Tetragonal CaAg4P2 from first principles

The starting structure is a guess, made by putting other elements into another crystal's structure, and relaxing or resizing it with learned potentials.

How was it computed?
We optimised the atoms and lattice with plane-wave r2SCAN in VASP, keeping the symmetry. We then ran the hybrid HSE06 (VASP) on the result. For comparison we relaxed it with PBEsol (VASP).

Computing times, on virtual CPUs of a shared Intel Xeon server
Method | k-points | One run
r2SCAN (VASP) | 4×4×8 | 2.7 min on 4 CPUs
PBEsol (VASP) | 4×4×8 | 3.1 min on 2 CPUs
v2-sregTM (VASP) | 4×4×8 | 3.1 min on 2 CPUs
HSE06 (VASP) | 4×4×8 | 25 min on 16 CPUs
One run is the wall time to compute the 14-atom cell from scratch, at fixed geometry with those k-points, plus any analysis of its bands, orbitals and charges, which differs between methods. HSE06 (VASP) takes its exact exchange from every second k-point along each axis.

The formation energy's elemental references include orthorhombic P. HSE06 tends to make a metal's bands too wide and its moments too large, so a GGA is often nearer to measurement. The density of states is a broadened average over interpolated bands, and can be 20% or more from the value at the Fermi level itself.

What does the calculation predict?
Formation energy (eV/atom): r2SCAN gives −0.339, PBEsol gives −0.331
Volume per atom (Å³): r2SCAN gives 18.67, PBEsol gives 17.93
Bulk modulus (GPa): PBEsol gives 96
Density of states within 0.4 eV of E_F (states/eV per atom): r2SCAN gives 0.14, HSE06 gives 0.10, PBEsol gives 0.16
Shear modulus (GPa): PBEsol gives 37
Debye temperature from elasticity (K): PBEsol gives 291

It has no band gap in r2SCAN, and the states at the Fermi level are mainly Ag d and P p. It has none in HSE06 either.

What is known of its stability?
At 0 K, PBEsol finds no imaginary vibration at the zone centre.

Where are the atoms?
The crystal is tetragonal (P42/mnm). Its primitive cell in POSCAR format:
CaAg4P2
1.0
7.9211 0 0
0 7.9211 0
0 0 4.1648
P Ca Ag
4 2 8
Direct
0.2824 0.2824 0
0.7176 0.7176 0
0.2176 0.7824 0.5
0.7824 0.2176 0.5
0 0 0
0.5 0.5 0.5
0.1684 0.582 0
0.8316 0.418 0
0.918 0.6684 0.5
0.082 0.3316 0.5
0.6684 0.918 0.5
0.3316 0.082 0.5
0.418 0.8316 0
0.582 0.1684 0